Relaxed structures from a DFT study of cyclo[CH(SiCl3)CHCHCHCH] adsorbed on Si-terminated Mo3Si(110)

They can include metastable forms and reference structures, such as a clean host or a free molecule. Learned potentials proposed many of the starting structures, and made any amorphous part.

A slab (C5Cl3H5Mo48Si25), relaxed in rev-vdW-DF2 with the first 32 atoms held:
86
Lattice="11.9807 0 0 -3.9936 11.2955 0 0 0 25" pbc="T T F"
Si 5.99 0 6
Si 9.984 1.412 6
Si 1.997 2.824 6
Si 5.99 4.236 6
Si -1.997 5.648 6
Si 1.997 7.06 6
Si 5.99 8.472 6
Si -1.997 9.884 6
Mo 0.499 0.706 6.865
Mo 3.494 0.706 6.865
Mo -0.499 3.53 6.865
Mo 8.486 3.53 6.865
Mo 4.493 6.354 6.865
Mo 7.488 6.354 6.865
Mo 0.499 9.178 6.865
Mo 3.494 9.178 6.865
Mo 7.987 0.706 7.729
Mo 5.99 2.118 7.729
Mo 3.994 3.53 7.729
Mo 1.997 4.942 7.729
Mo 0 6.354 7.729
Mo -1.997 7.766 7.729
Mo 7.987 9.178 7.729
Mo 5.99 10.589 7.729
Mo 1.498 2.118 8.594
Mo 10.483 2.118 8.594
Mo 6.489 4.942 8.594
Mo 9.485 4.942 8.594
Mo 2.496 7.766 8.594
Mo 5.491 7.766 8.594
Mo -1.498 10.589 8.594
Mo 1.498 10.589 8.594
Si 0.008 0.012 9.436
Si 3.982 1.399 9.437
Si 7.996 2.838 9.438
Si -0.008 4.221 9.442
Si 3.999 5.657 9.447
Si 7.977 7.046 9.436
Si 0.009 8.483 9.436
Si 3.985 9.87 9.435
Mo 9.426 0.621 10.318
Mo 6.552 0.791 10.315
Mo 5.425 3.451 10.313
Mo 2.557 3.618 10.322
Mo 1.443 6.264 10.313
Mo -1.438 6.436 10.316
Mo -2.559 9.092 10.318
Mo 6.548 9.26 10.321
Mo 1.994 0.701 11.158
Mo -0.001 2.117 11.163
Mo 9.983 3.528 11.163
Mo 7.989 4.943 11.16
Mo 5.989 6.355 11.165
Mo 3.993 7.763 11.164
Mo 1.997 9.179 11.153
Mo -0.002 10.586 11.159
Mo 4.443 2.043 12.089
Mo 7.538 2.177 12.106
Mo 0.457 4.878 12.112
Mo 8.438 7.702 12.106
Mo -0.457 7.833 12.098
Mo 4.447 10.524 12.102
Mo 7.535 10.655 12.104
Mo 3.54 5.013 12.162
Si 6.033 0.064 12.681
Si 9.941 1.347 12.692
Si 2.049 2.879 12.679
Si 5.959 4.157 12.67
Si -1.953 5.714 12.685
Si 1.94 7.011 12.668
Si 6.03 8.532 12.695
Si -2.042 9.819 12.69
H 2.776 9.541 14.942
Cl 3.871 5.296 15.123
H 0.747 7.903 15.461
Cl 0.596 4.611 15.651
C 2.733 8.807 15.748
C 1.693 7.963 15.996
Si 2.321 5.348 16.498
C 3.784 8.58 16.721
H 4.731 9.116 16.744
C 2.062 7.093 17.152
C 3.401 7.597 17.581
H 1.3 6.997 17.945
Cl 2.845 4.085 18.028
H 3.968 7.192 18.416

A slab (C5Cl3H5Mo48Si25), relaxed in rev-vdW-DF2 with the first 32 atoms held:
86
Lattice="11.9807 0 0 -3.9936 11.2955 0 0 0 25" pbc="T T F"
Si 5.99 0 6
Si 9.984 1.412 6
Si 1.997 2.824 6
Si 5.99 4.236 6
Si -1.997 5.648 6
Si 1.997 7.06 6
Si 5.99 8.472 6
Si -1.997 9.884 6
Mo 0.499 0.706 6.865
Mo 3.494 0.706 6.865
Mo -0.499 3.53 6.865
Mo 8.486 3.53 6.865
Mo 4.493 6.354 6.865
Mo 7.488 6.354 6.865
Mo 0.499 9.178 6.865
Mo 3.494 9.178 6.865
Mo 7.987 0.706 7.729
Mo 5.99 2.118 7.729
Mo 3.994 3.53 7.729
Mo 1.997 4.942 7.729
Mo 0 6.354 7.729
Mo -1.997 7.766 7.729
Mo 7.987 9.178 7.729
Mo 5.99 10.589 7.729
Mo 1.498 2.118 8.594
Mo 10.483 2.118 8.594
Mo 6.489 4.942 8.594
Mo 9.485 4.942 8.594
Mo 2.496 7.766 8.594
Mo 5.491 7.766 8.594
Mo -1.498 10.589 8.594
Mo 1.498 10.589 8.594
Si 3.982 1.398 9.435
Si 7.996 2.833 9.438
Si -0.009 4.222 9.436
Si 4.002 5.659 9.434
Si 7.974 7.047 9.437
Si 0.005 8.485 9.439
Si 3.984 9.865 9.438
Si 0.005 0.005 9.45
Mo 9.439 0.612 10.305
Mo 6.547 0.79 10.316
Mo 5.429 3.443 10.317
Mo 2.554 3.612 10.32
Mo 1.436 6.268 10.317
Mo -1.438 6.436 10.317
Mo -2.569 9.104 10.316
Mo 6.553 9.269 10.328
Mo 1.993 0.705 11.164
Mo -0.001 2.112 11.163
Mo 9.982 3.528 11.158
Mo 7.984 4.935 11.159
Mo 5.986 6.348 11.158
Mo 3.989 7.76 11.158
Mo 1.991 9.173 11.161
Mo 0.001 10.59 11.159
Mo 4.445 2.05 12.104
Mo 7.522 2.183 12.104
Mo 0.454 4.876 12.103
Mo 3.545 5.013 12.099
Mo 8.429 7.681 12.083
Mo -0.452 7.819 12.108
Mo 4.447 10.524 12.083
Mo 7.548 10.69 12.221
Si 6.036 0.059 12.688
Si 9.915 1.364 12.662
Si 2.043 2.89 12.689
Si 5.943 4.171 12.69
Si -1.954 5.704 12.688
Si 1.952 6.994 12.691
Si 6.037 8.531 12.675
Si -2.029 9.798 12.67
H 1.128 0.602 14.707
C 0.07 0.495 14.945
H 7.808 9.608 15.004
C 7.368 10.601 15.039
H 5.156 10.445 15.06
C 11.177 1.591 15.322
H -0.52 2.643 15.303
C 6.009 10.898 15.602
C 9.96 1.09 15.682
H 9.086 1.658 15.997
Cl 6.005 8.08 17.084
Si 5.877 10.113 17.314
Cl 4.054 10.579 18.122
Cl 7.361 10.751 18.564

A slab (C5Cl3H5Mo48Si25), relaxed in rev-vdW-DF2 with the first 32 atoms held:
86
Lattice="11.9807 0 0 -3.9936 11.2955 0 0 0 25" pbc="T T F"
Si 5.99 0 6
Si 9.984 1.412 6
Si 1.997 2.824 6
Si 5.99 4.236 6
Si -1.997 5.648 6
Si 1.997 7.06 6
Si 5.99 8.472 6
Si -1.997 9.884 6
Mo 0.499 0.706 6.865
Mo 3.494 0.706 6.865
Mo -0.499 3.53 6.865
Mo 8.486 3.53 6.865
Mo 4.493 6.354 6.865
Mo 7.488 6.354 6.865
Mo 0.499 9.178 6.865
Mo 3.494 9.178 6.865
Mo 7.987 0.706 7.729
Mo 5.99 2.118 7.729
Mo 3.994 3.53 7.729
Mo 1.997 4.942 7.729
Mo 0 6.354 7.729
Mo -1.997 7.766 7.729
Mo 7.987 9.178 7.729
Mo 5.99 10.589 7.729
Mo 1.498 2.118 8.594
Mo 10.483 2.118 8.594
Mo 6.489 4.942 8.594
Mo 9.485 4.942 8.594
Mo 2.496 7.766 8.594
Mo 5.491 7.766 8.594
Mo -1.498 10.589 8.594
Mo 1.498 10.589 8.594
Si 0.013 0.012 9.435
Si 3.99 1.414 9.434
Si 7.986 2.829 9.443
Si -0.002 4.224 9.44
Si 4.007 5.662 9.44
Si 7.978 7.047 9.435
Si 0.01 8.481 9.435
Si 3.978 9.877 9.444
Mo 9.432 0.619 10.307
Mo 5.423 3.451 10.319
Mo 2.581 3.597 10.316
Mo 1.442 6.269 10.316
Mo -1.435 6.439 10.316
Mo -2.553 9.093 10.318
Mo 6.554 9.263 10.314
Mo 6.505 0.798 10.355
Mo -0.003 10.586 11.13
Mo 2.001 0.71 11.154
Mo -0.002 2.118 11.153
Mo 9.99 3.538 11.158
Mo 7.991 4.957 11.158
Mo 5.999 6.359 11.162
Mo 4.001 7.773 11.161
Mo 1.989 9.169 11.155
Mo 7.565 2.237 12.042
Mo 0.456 4.888 12.11
Mo 3.56 5.017 12.096
Mo 8.452 7.717 12.109
Mo -0.453 7.834 12.101
Mo 4.46 10.538 12.095
Mo 7.541 10.653 12.103
Mo 4.347 1.934 12.234
Si 9.938 1.351 12.686
Si 2.023 2.921 12.67
Si 5.936 4.148 12.687
Si -1.949 5.72 12.688
Si 1.959 6.992 12.685
Si 6.041 8.54 12.685
Si -2.014 9.841 12.693
Si 2.052 11.273 12.756
C 4.351 1.571 14.481
C 5.34 0.422 14.61
H 2.124 1.21 14.557
H 4.727 2.506 14.916
H 6.287 0.671 15.117
C 3.051 1.046 15.147
C 0.602 10.569 15.151
H 1.04 9.578 15.281
C -0.691 10.887 15.391
H -1.447 10.208 15.791
Cl 2.41 3.959 16.334
Si 2.723 1.967 16.752
Cl 1.041 1.223 17.671
Cl 4.317 1.817 18.032

A slab (C5Cl3H5Mo48Si25), relaxed in rev-vdW-DF2 with the first 32 atoms held:
86
Lattice="11.9807 0 0 -3.9936 11.2955 0 0 0 25" pbc="T T F"
Si 5.99 0 6
Si 9.984 1.412 6
Si 1.997 2.824 6
Si 5.99 4.236 6
Si -1.997 5.648 6
Si 1.997 7.06 6
Si 5.99 8.472 6
Si -1.997 9.884 6
Mo 0.499 0.706 6.865
Mo 3.494 0.706 6.865
Mo -0.499 3.53 6.865
Mo 8.486 3.53 6.865
Mo 4.493 6.354 6.865
Mo 7.488 6.354 6.865
Mo 0.499 9.178 6.865
Mo 3.494 9.178 6.865
Mo 7.987 0.706 7.729
Mo 5.99 2.118 7.729
Mo 3.994 3.53 7.729
Mo 1.997 4.942 7.729
Mo 0 6.354 7.729
Mo -1.997 7.766 7.729
Mo 7.987 9.178 7.729
Mo 5.99 10.589 7.729
Mo 1.498 2.118 8.594
Mo 10.483 2.118 8.594
Mo 6.489 4.942 8.594
Mo 9.485 4.942 8.594
Mo 2.496 7.766 8.594
Mo 5.491 7.766 8.594
Mo -1.498 10.589 8.594
Mo 1.498 10.589 8.594
Si 0.009 0.012 9.438
Si 3.985 1.397 9.438
Si 7.991 2.833 9.445
Si -0.009 4.221 9.438
Si 4.003 5.658 9.438
Si 7.977 7.045 9.437
Si 0.01 8.486 9.436
Si 3.981 9.87 9.438
Mo 9.422 0.626 10.309
Mo 6.551 0.796 10.327
Mo 5.436 3.442 10.316
Mo 2.554 3.614 10.32
Mo 1.438 6.267 10.317
Mo -1.437 6.438 10.313
Mo -2.556 9.092 10.316
Mo 6.55 9.26 10.315
Mo 1.993 0.704 11.163
Mo -0.003 2.116 11.162
Mo 9.98 3.524 11.158
Mo 7.988 4.938 11.163
Mo 5.99 6.353 11.162
Mo 3.991 7.76 11.16
Mo 1.994 9.175 11.161
Mo -0.001 10.589 11.162
Mo 4.441 2.046 12.097
Mo 0.454 4.88 12.109
Mo 3.533 5.006 12.108
Mo 8.439 7.701 12.103
Mo -0.449 7.837 12.096
Mo 4.442 10.517 12.079
Mo 7.532 10.649 12.101
Mo 7.541 2.187 12.167
Si 6.038 0.063 12.691
Si 9.943 1.332 12.682
Si 2.036 2.885 12.692
Si 5.931 4.173 12.675
Si -1.949 5.721 12.673
Si 1.949 6.995 12.691
Si 6.032 8.535 12.687
Si -2.044 9.818 12.689
H 10.071 3.741 14.442
H 7.445 3.9 15.135
C 8.152 3.087 15.286
C 9.63 3.27 15.347
C 7.861 1.79 15.618
C 10.154 1.905 15.647
H 6.862 1.369 15.715
H 11.211 1.664 15.743
C 9.093 1.068 15.847
H 9.156 0.01 16.101
Cl 9.209 6.293 16.336
Cl 0.166 4.749 16.611
Si 10.113 4.485 16.698
Cl 9.579 3.837 18.559

A slab (C5Cl3H5Mo48Si25), relaxed in rev-vdW-DF2 with the first 32 atoms held:
86
Lattice="11.9807 0 0 -3.9936 11.2955 0 0 0 25" pbc="T T F"
Si 5.99 0 6
Si 9.984 1.412 6
Si 1.997 2.824 6
Si 5.99 4.236 6
Si -1.997 5.648 6
Si 1.997 7.06 6
Si 5.99 8.472 6
Si -1.997 9.884 6
Mo 0.499 0.706 6.865
Mo 3.494 0.706 6.865
Mo -0.499 3.53 6.865
Mo 8.486 3.53 6.865
Mo 4.493 6.354 6.865
Mo 7.488 6.354 6.865
Mo 0.499 9.178 6.865
Mo 3.494 9.178 6.865
Mo 7.987 0.706 7.729
Mo 5.99 2.118 7.729
Mo 3.994 3.53 7.729
Mo 1.997 4.942 7.729
Mo 0 6.354 7.729
Mo -1.997 7.766 7.729
Mo 7.987 9.178 7.729
Mo 5.99 10.589 7.729
Mo 1.498 2.118 8.594
Mo 10.483 2.118 8.594
Mo 6.489 4.942 8.594
Mo 9.485 4.942 8.594
Mo 2.496 7.766 8.594
Mo 5.491 7.766 8.594
Mo -1.498 10.589 8.594
Mo 1.498 10.589 8.594
Si 0.006 0.019 9.438
Si 3.989 1.399 9.44
Si 8.007 2.841 9.436
Si -0.011 4.222 9.436
Si 4.003 5.659 9.431
Si 7.975 7.053 9.442
Si 0.01 8.484 9.434
Si 3.994 9.887 9.452
Mo 9.417 0.615 10.338
Mo 6.575 0.78 10.3
Mo 5.432 3.446 10.316
Mo 2.557 3.615 10.317
Mo 1.439 6.269 10.318
Mo -1.436 6.441 10.316
Mo -2.555 9.091 10.315
Mo 6.522 9.282 10.315
Mo 3.987 7.765 11.145
Mo 2.004 0.714 11.16
Mo 0.002 2.129 11.162
Mo 9.993 3.536 11.164
Mo 7.994 4.953 11.161
Mo 5.987 6.35 11.157
Mo 2.004 9.177 11.155
Mo 0 10.588 11.156
Mo 4.451 2.067 12.114
Mo 7.554 2.21 12.064
Mo 0.453 4.877 12.101
Mo 3.541 5.008 12.101
Mo 8.452 7.714 12.116
Mo -0.45 7.828 12.105
Mo 7.561 10.691 12.056
Mo 4.384 10.424 12.306
Si 6.023 0.101 12.632
Si 9.926 1.328 12.697
Si 2.044 2.893 12.691
Si 5.951 4.174 12.686
Si -1.948 5.718 12.691
Si 1.965 7.002 12.69
Si 6.061 8.51 12.652
Si -2.036 9.826 12.689
H 1.8 9.512 14.531
C 3.848 10.409 14.729
H 7.882 0.185 14.923
C 5.003 9.608 14.869
H 6.003 10.02 14.99
C 2.673 9.566 15.213
C 4.619 8.274 15.306
H 5.315 7.447 15.451
C 3.273 8.223 15.475
H 2.692 7.353 15.781
Cl 5.162 0.862 16.345
Si 1.938 10.304 16.781
Cl 0.416 9.093 17.429
Cl 3.343 10.496 18.254
